Relaxed surfaces of TeO4H2 (P21/c)

Miller indices refer to the conventional cell with roughly a = 5.7 Å, b = 4.8 Å, c = 5.2 Å, beta = 117.9°. A slab's termination, or an adsorbate's site, needn't be the most stable one. Unless it was free, the lattice is the bulk crystal's, which may come from another functional.

A (100) slab (12 H, 24 O and 6 Te atoms), relaxed in r2SCAN+rVV10:
42
Lattice="4.8917 0 0 0 5.2669 0 0 0 29.1316" pbc="T T F"
H 1.017 1.806 7.525
H 1.429 4.439 7.525
O 1.792 0.058 7.737
O 0.654 2.691 7.737
O 3.357 1.676 8.986
O 3.981 4.309 8.986
Te 2.454 0.075 9.537
Te 4.883 2.709 9.537
O 0.917 1.118 10.091
O 1.529 3.751 10.091
O 3.091 0.216 11.33
O 4.247 2.85 11.33
H 2.325 0.135 11.942
H 0.121 2.769 11.942
H 4.756 0.059 12.159
H 2.581 2.692 12.159
O 0.633 0.004 12.771
O 1.813 2.638 12.771
O 3.995 1.761 14.034
O 3.342 4.394 14.034
Te 0 0.139 14.566
Te 2.446 2.772 14.566
O 1.55 1.15 15.097
O 0.896 3.784 15.097
O 4.259 0.273 16.36
O 3.078 2.907 16.36
H 0.136 0.219 16.973
H 2.31 2.852 16.973
H 2.567 0.142 17.189
H 4.77 2.776 17.189
O 1.801 0.061 17.802
O 0.645 2.695 17.802
O 3.363 1.793 19.04
O 3.975 4.427 19.04
Te 2.438 0.202 19.594
Te 0.008 2.836 19.594
O 0.911 1.235 20.146
O 1.535 3.869 20.146
O 3.1 0.22 21.395
O 4.237 2.853 21.395
H 3.463 1.105 21.607
H 3.875 3.739 21.607
